Relaxed structures: Fm-3m Al(100) on Pnma Nb2C(011)

8 cells of Al(100) on 1 of Nb2C(011), with [011] along [01-1]; the film is strained by +3.9% and −2.7% in the plane and −0.5% along its normal. The learned potential PET-MAD placed the film on the substrate, for up to three pairs of terminations. DFT then relaxed up to 6 Å on each side of the interface, with the rest of the substrate held and the rest of the film rigid, and the same atoms of each slab alone.

The interface (Al48C20Nb40), relaxed in r2SCAN+rVV10:
108
Lattice="5.8461 0 0 0 10.9507 0 0 0 38.4" pbc="T T F"
Nb 1.001 7.759 7.25
Nb 3.924 8.674 7.26
C 4.963 6.779 7.545
C 2.042 9.648 7.542
Nb 2.975 0.429 8.321
Nb 0.053 5.047 8.321
Nb 3.09 5.984 8.278
Nb 0.167 10.441 8.275
C 1.152 1.384 8.789
C 4.077 4.091 8.787
Nb 5.096 2.235 9.433
Nb 2.173 3.241 9.435
Nb 5.153 7.744 9.63
Nb 2.226 8.677 9.63
C 3.253 6.803 10.228
C 0.329 9.624 10.228
Nb 1.347 5.962 10.807
Nb 4.269 10.463 10.805
Nb 1.344 0.493 10.866
Nb 4.267 4.978 10.866
C 5.284 1.365 11.43
C 2.362 4.107 11.431
Nb 3.391 2.228 12.067
Nb 0.469 3.245 12.069
Nb 3.496 7.718 12.177
Nb 0.57 8.706 12.175
C 1.605 6.836 12.805
C 4.528 9.59 12.805
Nb 5.524 0.504 13.425
Nb 2.601 4.972 13.425
Nb 5.554 5.979 13.443
Nb 2.631 10.447 13.443
C 3.627 1.361 14.062
C 0.704 4.114 14.062
Nb 1.74 2.231 14.697
Nb 4.665 3.239 14.703
Nb 1.854 7.703 14.796
Nb 4.781 8.722 14.788
C 5.811 6.832 15.429
C 2.876 9.606 15.41
Nb 3.913 5.958 16.016
Nb 0.968 10.449 16.041
Nb 3.89 0.502 16.063
Nb 0.966 4.977 16.058
C 1.979 1.354 16.679
C 4.913 4.123 16.703
Nb 0.093 2.235 17.316
Nb 3.017 3.243 17.33
Nb 0.181 7.711 17.413
Nb 3.133 8.709 17.362
C 4.128 6.799 17.938
C 1.187 9.596 17.997
Nb 2.166 0.482 18.64
Nb 2.228 5.984 18.6
Nb 5.104 5.005 18.715
Nb 5.147 10.374 18.802
C 0.301 1.377 19.259
C 3.219 4.139 19.333
Al 4.236 7.675 19.748
Al 1.717 8.762 19.769
Nb 4.281 2.257 19.892
Nb 1.455 3.141 19.972
Al 0.612 6.387 20.812
Al 3.234 5.431 21.04
Al 0.452 0.644 21.118
Al 3.301 10.93 21.08
Al 5.542 9.102 21.45
Al 5.422 4.023 21.545
Al 4.17 2.082 22.862
Al 1.384 2.29 22.985
Al 1.372 5.028 23.149
Al 1.313 7.699 23.135
Al 4.088 7.655 23.157
Al 1.418 10.397 23.243
Al 4.244 10.361 23.416
Al 4.138 5.014 23.459
Al 5.723 0.879 25.106
Al 5.739 3.57 25.08
Al 2.774 0.877 25.162
Al 2.742 3.559 25.155
Al 5.711 6.354 25.183
Al 2.771 9.049 25.235
Al 5.743 9.045 25.211
Al 2.727 6.362 25.271
Al 1.306 2.22 27.193
Al 4.229 2.22 27.193
Al 1.306 4.957 27.193
Al 4.229 4.957 27.193
Al 1.306 7.695 27.193
Al 4.229 7.695 27.193
Al 1.306 10.433 27.193
Al 4.229 10.433 27.193
Al 2.767 0.848 29.195
Al 5.69 0.848 29.195
Al 2.767 3.586 29.195
Al 5.69 3.586 29.195
Al 2.767 6.323 29.195
Al 5.69 6.323 29.195
Al 2.767 9.061 29.195
Al 5.69 9.061 29.195
Al 1.304 2.217 31.216
Al 4.228 2.217 31.216
Al 1.304 4.955 31.216
Al 4.228 4.955 31.216
Al 1.304 7.693 31.216
Al 4.228 7.693 31.216
Al 1.304 10.43 31.216
Al 4.228 10.43 31.216

The strained slab of Fm-3m Al(100) alone (Al48), relaxed in r2SCAN+rVV10:
48
Lattice="5.8461 0 0 0 10.9507 0 0 0 24" pbc="T T F"
Al 2.788 0.839 6.938
Al 5.711 0.839 6.938
Al 2.788 3.577 6.938
Al 5.711 3.577 6.938
Al 2.788 6.314 6.938
Al 5.711 6.314 6.938
Al 2.788 9.052 6.938
Al 5.711 9.052 6.937
Al 1.327 2.208 8.946
Al 4.25 2.208 8.946
Al 1.327 4.946 8.946
Al 4.25 4.946 8.946
Al 1.327 7.684 8.946
Al 4.25 7.683 8.946
Al 1.327 10.421 8.946
Al 4.25 10.421 8.946
Al 2.789 0.84 10.992
Al 5.711 0.84 10.992
Al 2.788 3.578 10.992
Al 5.711 3.578 10.992
Al 2.789 6.315 10.992
Al 5.711 6.316 10.992
Al 2.788 9.053 10.992
Al 5.711 9.053 10.992
Al 1.327 2.21 13.004
Al 4.25 2.21 13.004
Al 1.327 4.947 13.004
Al 4.25 4.947 13.004
Al 1.327 7.685 13.004
Al 4.25 7.685 13.004
Al 1.327 10.423 13.004
Al 4.25 10.423 13.004
Al 2.788 0.838 15.006
Al 5.711 0.838 15.006
Al 2.788 3.576 15.006
Al 5.711 3.576 15.006
Al 2.788 6.313 15.006
Al 5.711 6.313 15.006
Al 2.788 9.051 15.006
Al 5.711 9.051 15.006
Al 1.326 2.207 17.026
Al 4.249 2.207 17.026
Al 1.326 4.945 17.026
Al 4.249 4.945 17.026
Al 1.326 7.683 17.026
Al 4.249 7.683 17.026
Al 1.326 10.42 17.026
Al 4.249 10.42 17.026
